Relaxed structures: R-3m NaLuS2(0001) on F-43m BAs(111)B

6 cells of NaLuS2(0001) on 8 of BAs(111)B, with [1-100] along [10-1]; the film is strained by +1.0% and +1.0% in the plane and −0.6% along its normal. The learned potential PET-MAD placed the film on the substrate, for up to three pairs of terminations. DFT then relaxed up to 6 Å on each side of the interface, with the rest of the substrate held and the rest of the film rigid, and the same atoms of each slab alone.

The interface (64 As, 64 B, 18 Lu, 18 Na and 36 S atoms), relaxed in r2SCAN+rVV10:
200
Lattice="6.7606 0 0 0 11.7097 0 0 0 57.6" pbc="T T F"
As 5.098 2.957 7.209
As 1.717 8.812 7.209
B 3.592 2.073 8.697
B 6.554 2.083 8.708
B 0.211 7.928 8.697
B 3.174 7.938 8.708
B 5.088 4.651 8.761
B 1.708 10.505 8.761
B 1.708 4.896 8.992
B 5.089 10.751 8.992
As 0.042 0.033 9.221
As 3.377 0.029 9.22
As 1.701 2.927 9.221
As 3.423 5.888 9.221
As 6.758 5.883 9.22
As 5.081 8.782 9.221
As 5.051 2.939 9.854
As 1.671 8.794 9.854
B 0.003 0.014 11.425
B 3.379 0.015 11.424
B 1.688 2.916 11.442
B 3.383 5.869 11.425
B 6.76 5.87 11.424
B 5.068 8.77 11.442
B 5.074 2.915 11.773
B 1.693 8.77 11.773
As 1.693 0.97 12.143
As 5.073 6.825 12.143
As 5.07 0.942 12.204
As 0.022 3.932 12.201
As 3.355 3.919 12.196
As 1.689 6.797 12.204
As 3.402 9.787 12.201
As 6.735 9.773 12.196
B 1.69 0.976 14.258
B 5.07 0.976 14.258
B 0 3.903 14.258
B 3.38 3.903 14.258
B 1.69 6.831 14.258
B 5.07 6.831 14.258
B 0 9.758 14.258
B 3.38 9.758 14.258
As 0 1.952 14.948
As 3.38 1.952 14.948
As 1.69 4.879 14.948
As 5.07 4.879 14.948
As 0 7.807 14.948
As 3.38 7.807 14.948
As 1.69 10.734 14.948
As 5.07 10.734 14.948
B 0 1.952 17.018
B 3.38 1.952 17.018
B 1.69 4.879 17.018
B 5.07 4.879 17.018
B 0 7.807 17.018
B 3.38 7.807 17.018
B 1.69 10.734 17.018
B 5.07 10.734 17.018
As 0 0 17.708
As 3.38 0 17.708
As 1.69 2.927 17.708
As 5.07 2.927 17.708
As 0 5.855 17.708
As 3.38 5.855 17.708
As 1.69 8.782 17.708
As 5.07 8.782 17.708
B 0 0 19.778
B 3.38 0 19.778
B 1.69 2.927 19.778
B 5.07 2.927 19.778
B 0 5.855 19.778
B 3.38 5.855 19.778
B 1.69 8.782 19.778
B 5.07 8.782 19.778
As 1.69 0.976 20.468
As 5.07 0.976 20.468
As 0 3.903 20.468
As 3.38 3.903 20.468
As 1.69 6.831 20.468
As 5.07 6.831 20.468
As 0 9.758 20.468
As 3.38 9.758 20.468
B 1.69 0.976 22.538
B 5.07 0.976 22.538
B 0 3.903 22.538
B 3.38 3.903 22.538
B 1.69 6.831 22.538
B 5.07 6.831 22.538
B 0 9.758 22.538
B 3.38 9.758 22.538
As 0 1.952 23.228
As 3.38 1.952 23.228
As 1.69 4.879 23.228
As 5.07 4.879 23.228
As 0 7.807 23.228
As 3.38 7.807 23.228
As 1.69 10.734 23.228
As 5.07 10.734 23.228
B 3.378 1.953 25.177
B 0.002 7.81 25.18
B 1.7 4.886 25.35
B 5.066 4.883 25.345
B 5.074 10.738 25.344
B 6.752 1.941 25.351
B 3.387 7.797 25.351
B 1.678 10.74 25.351
As 3.38 0.058 25.988
As 1.732 2.9 25.98
As 5.017 2.904 25.997
As 0 5.913 25.989
As 1.649 8.755 25.987
As 5.123 8.759 25.998
As 3.389 5.853 26.064
As 6.749 11.706 26.065
B 3.393 0.927 27.867
B 2.461 2.466 27.862
B 4.249 2.487 27.884
B 6.758 6.78 27.869
B 0.913 8.318 27.871
B 5.889 8.335 27.887
B 3.41 5.837 28.121
B 6.731 11.688 28.122
As 1.593 0.984 29.061
As 3.394 3.958 29.112
As 1.756 6.784 29.088
As 0.021 9.804 29.132
As 5.075 0.941 29.156
As 5.049 6.815 29.158
Na 1.699 4.282 31.648
Na 1.643 8.242 31.673
Na 1.735 0.368 31.815
S 2.828 6.247 33.234
S 6.233 0.382 33.29
S 2.836 2.346 33.263
S 6.242 4.289 33.259
S 6.23 8.196 33.291
S 2.837 10.132 33.261
Lu 3.994 0.39 34.683
Lu 0.572 2.345 34.713
Lu 3.992 4.298 34.656
Lu 0.575 6.239 34.701
Lu 3.988 8.183 34.672
Lu 0.568 10.14 34.727
S 1.73 0.388 36.181
S 5.081 2.346 36.174
S 1.734 4.295 36.173
S 5.083 6.236 36.172
S 1.731 8.187 36.181
S 5.076 10.142 36.182
Na 6.221 0.388 37.954
Na 2.841 2.339 37.954
Na 6.221 4.291 37.954
Na 2.841 6.242 37.954
Na 6.221 8.194 37.954
Na 2.841 10.146 37.954
S 3.968 0.388 39.739
S 0.587 2.339 39.739
S 3.968 4.291 39.739
S 0.587 6.242 39.739
S 3.968 8.194 39.739
S 0.587 10.146 39.739
Lu 1.715 0.387 41.203
Lu 5.095 2.339 41.203
Lu 1.715 4.29 41.203
Lu 5.095 6.242 41.203
Lu 1.715 8.194 41.203
Lu 5.095 10.145 41.203
S 6.221 0.387 42.665
S 2.841 2.338 42.665
S 6.221 4.29 42.665
S 2.841 6.242 42.665
S 6.221 8.193 42.665
S 2.841 10.145 42.665
Na 3.968 0.388 44.451
Na 0.588 2.339 44.451
Na 3.968 4.291 44.451
Na 0.588 6.242 44.451
Na 3.968 8.194 44.451
Na 0.588 10.146 44.451
S 1.696 0.387 46.227
S 5.111 2.338 46.221
S 1.696 4.291 46.227
S 5.111 6.242 46.221
S 1.696 8.194 46.227
S 5.111 10.145 46.221
Lu 6.197 0.383 47.713
Lu 2.863 2.337 47.672
Lu 6.197 4.287 47.713
Lu 2.863 6.24 47.672
Lu 6.197 8.19 47.713
Lu 2.863 10.144 47.672
S 3.964 0.387 49.146
S 3.964 4.29 49.146
S 3.964 8.193 49.146
S 0.593 2.338 49.192
S 0.593 6.241 49.192
S 0.593 10.144 49.192
Na 1.742 0.386 50.549
Na 1.742 4.289 50.549
Na 1.742 8.192 50.549

The strained slab of R-3m NaLuS2(0001) alone (18 Lu, 18 Na and 36 S atoms), relaxed in r2SCAN+rVV10:
72
Lattice="6.7606 0 0 0 11.7097 0 0 0 32" pbc="T T F"
Na 1.684 0.396 6.647
Na 1.684 4.3 6.646
Na 1.683 8.205 6.647
S 2.837 2.349 8.014
S 2.836 6.252 8.014
S 2.837 10.155 8.015
S 6.22 0.397 8.06
S 6.22 4.3 8.059
S 6.22 8.204 8.06
Lu 3.994 0.397 9.48
Lu 0.56 2.349 9.519
Lu 3.992 4.3 9.479
Lu 0.559 6.252 9.518
Lu 3.992 8.203 9.479
Lu 0.56 10.155 9.521
S 1.732 0.397 10.958
S 5.073 2.349 10.961
S 1.732 4.3 10.957
S 5.073 6.252 10.961
S 1.732 8.203 10.957
S 5.073 10.155 10.961
Na 6.219 0.396 12.749
Na 2.839 2.348 12.749
Na 6.219 4.3 12.749
Na 2.839 6.251 12.749
Na 6.219 8.203 12.749
Na 2.839 10.154 12.749
S 3.965 0.396 14.535
S 0.585 2.348 14.535
S 3.965 4.3 14.535
S 0.585 6.251 14.535
S 3.965 8.203 14.535
S 0.585 10.154 14.535
Lu 1.713 0.396 15.998
Lu 5.093 2.348 15.998
Lu 1.713 4.299 15.998
Lu 5.093 6.251 15.998
Lu 1.713 8.203 15.998
Lu 5.093 10.154 15.998
S 6.219 0.396 17.46
S 2.838 2.347 17.46
S 6.219 4.299 17.46
S 2.838 6.25 17.46
S 6.219 8.202 17.46
S 2.838 10.154 17.46
Na 3.966 0.396 19.247
Na 0.585 2.348 19.247
Na 3.966 4.3 19.247
Na 0.585 6.251 19.247
Na 3.966 8.203 19.247
Na 0.585 10.154 19.247
S 1.694 0.396 21.022
S 5.109 2.347 21.017
S 1.694 4.3 21.022
S 5.109 6.25 21.017
S 1.694 8.203 21.022
S 5.109 10.154 21.017
Lu 6.195 0.392 22.508
Lu 2.861 2.346 22.468
Lu 6.195 4.296 22.508
Lu 2.861 6.249 22.468
Lu 6.195 8.199 22.508
Lu 2.861 10.152 22.468
S 3.962 0.395 23.942
S 3.962 4.299 23.942
S 3.962 8.202 23.942
S 0.591 2.346 23.988
S 0.591 6.25 23.988
S 0.591 10.153 23.988
Na 1.74 0.395 25.344
Na 1.74 4.298 25.344
Na 1.74 8.201 25.344

The interface (64 As, 64 B, 18 Lu, 18 Na and 36 S atoms), relaxed in r2SCAN+rVV10:
200
Lattice="6.7606 0 0 0 11.7097 0 0 0 56" pbc="T T F"
B 1.694 1.057 7.421
B 0.07 3.866 7.42
B 3.316 3.871 7.422
B 5.074 6.912 7.421
B 3.451 9.72 7.42
B 6.696 9.726 7.422
As 3.495 1.893 7.561
As 6.648 1.885 7.563
As 5.074 4.883 7.622
As 1.692 5.016 7.562
As 0.115 7.748 7.561
As 3.268 7.74 7.563
As 1.694 10.738 7.622
As 5.073 10.87 7.562
B 3.39 1.949 9.712
B 6.756 1.949 9.711
B 1.693 4.89 9.71
B 0.009 7.804 9.712
B 3.376 7.804 9.711
B 5.074 10.744 9.71
B 5.074 4.881 9.768
B 1.694 10.736 9.768
As 3.387 0.005 10.417
As 6.76 0.005 10.417
As 1.693 2.931 10.403
As 5.073 2.926 10.417
As 0.007 5.86 10.417
As 3.38 5.86 10.417
As 1.693 8.781 10.417
As 5.073 8.786 10.403
B 0 0 12.474
B 3.38 0 12.474
B 1.69 2.927 12.474
B 5.07 2.927 12.474
B 0 5.855 12.474
B 3.38 5.855 12.474
B 1.69 8.782 12.474
B 5.07 8.782 12.474
As 1.69 0.976 13.164
As 5.07 0.976 13.164
As 0 3.903 13.164
As 3.38 3.903 13.164
As 1.69 6.831 13.164
As 5.07 6.831 13.164
As 0 9.758 13.164
As 3.38 9.758 13.164
B 1.69 0.976 15.234
B 5.07 0.976 15.234
B 0 3.903 15.234
B 3.38 3.903 15.234
B 1.69 6.831 15.234
B 5.07 6.831 15.234
B 0 9.758 15.234
B 3.38 9.758 15.234
As 0 1.952 15.924
As 3.38 1.952 15.924
As 1.69 4.879 15.924
As 5.07 4.879 15.924
As 0 7.807 15.924
As 3.38 7.807 15.924
As 1.69 10.734 15.924
As 5.07 10.734 15.924
B 0 1.952 17.994
B 3.38 1.952 17.994
B 1.69 4.879 17.994
B 5.07 4.879 17.994
B 0 7.807 17.994
B 3.38 7.807 17.994
B 1.69 10.734 17.994
B 5.07 10.734 17.994
As 0 0 18.684
As 3.38 0 18.684
As 1.69 2.927 18.684
As 5.07 2.927 18.684
As 0 5.855 18.684
As 3.38 5.855 18.684
As 1.69 8.782 18.684
As 5.07 8.782 18.684
B 0 0 20.754
B 3.38 0 20.754
B 1.69 2.927 20.754
B 5.07 2.927 20.754
B 0 5.855 20.754
B 3.38 5.855 20.754
B 1.69 8.782 20.754
B 5.07 8.782 20.754
As 1.69 0.976 21.444
As 5.07 0.976 21.444
As 0 3.903 21.444
As 3.38 3.903 21.444
As 1.69 6.831 21.444
As 5.07 6.831 21.444
As 0 9.758 21.444
As 3.38 9.758 21.444
B 1.712 0.965 23.505
B 5.052 0.964 23.507
B 0 3.93 23.501
B 3.381 3.905 23.546
B 1.711 6.819 23.511
B 5.052 6.818 23.509
B 0.001 9.781 23.498
B 3.382 9.756 23.546
As 0.002 1.955 24.063
As 0.001 7.807 24.071
As 3.383 1.952 24.245
As 1.684 4.881 24.246
As 1.684 10.736 24.237
As 5.079 10.733 24.242
As 5.077 4.881 24.25
As 3.384 7.803 24.253
B 0.003 1.957 26.011
B 0.003 7.805 26.025
B 3.385 1.853 26.346
B 1.701 4.926 26.349
B 1.699 10.783 26.332
B 5.065 10.778 26.341
B 5.061 4.928 26.359
B 3.388 7.707 26.362
As 0.002 0.056 27.012
As 1.658 2.913 27.011
As 5.112 2.913 27.015
As 0.005 5.914 27.032
As 1.655 8.778 26.99
As 5.121 8.776 27.021
As 3.377 5.808 27.204
As 3.382 11.66 27.161
B 0.004 1.951 27.744
B 0.018 7.818 27.779
Na 3.275 8.16 29.846
Na 3.264 0.419 29.948
Na 3.269 4.372 29.878
S 1.012 0.421 31.301
S 4.408 2.387 31.278
S 1.024 4.324 31.297
S 4.423 6.274 31.312
S 1.02 8.209 31.277
S 4.411 10.15 31.273
Lu 5.556 0.414 32.727
Lu 5.563 4.323 32.742
Lu 5.559 8.22 32.74
Lu 2.128 10.172 32.748
Lu 2.127 2.373 32.759
Lu 2.132 6.266 32.766
S 3.293 0.412 34.197
S 6.645 2.364 34.215
S 3.294 4.317 34.215
S 6.654 6.273 34.225
S 3.286 8.228 34.206
S 6.65 10.175 34.211
Na 1.027 0.415 36.001
Na 4.407 2.367 36.001
Na 1.027 4.319 36.001
Na 4.407 6.27 36.001
Na 1.027 8.222 36.001
Na 4.407 10.174 36.001
S 5.534 0.415 37.787
S 2.154 2.367 37.787
S 5.534 4.319 37.787
S 2.154 6.27 37.787
S 5.534 8.222 37.787
S 2.154 10.174 37.787
Lu 3.281 0.415 39.25
Lu 6.662 2.367 39.25
Lu 3.281 4.318 39.25
Lu 6.662 6.27 39.25
Lu 3.281 8.222 39.25
Lu 6.662 10.173 39.25
S 1.027 0.415 40.712
S 4.407 2.366 40.712
S 1.027 4.318 40.712
S 4.407 6.269 40.712
S 1.027 8.221 40.712
S 4.407 10.173 40.712
Na 5.534 0.415 42.498
Na 2.154 2.367 42.498
Na 5.534 4.319 42.498
Na 2.154 6.27 42.498
Na 5.534 8.222 42.498
Na 2.154 10.174 42.498
S 3.263 0.415 44.274
S 6.678 2.366 44.268
S 3.263 4.319 44.274
S 6.678 6.269 44.268
S 3.263 8.222 44.274
S 6.678 10.173 44.268
Lu 4.43 2.365 45.719
Lu 4.43 6.268 45.719
Lu 4.43 10.172 45.719
Lu 1.003 0.411 45.76
Lu 1.003 4.315 45.76
Lu 1.003 8.218 45.76
S 5.53 0.415 47.193
S 2.16 2.366 47.239
S 5.53 4.318 47.193
S 2.16 6.269 47.239
S 5.53 8.221 47.193
S 2.16 10.172 47.239
Na 3.308 0.414 48.596
Na 3.308 4.317 48.596
Na 3.308 8.22 48.596
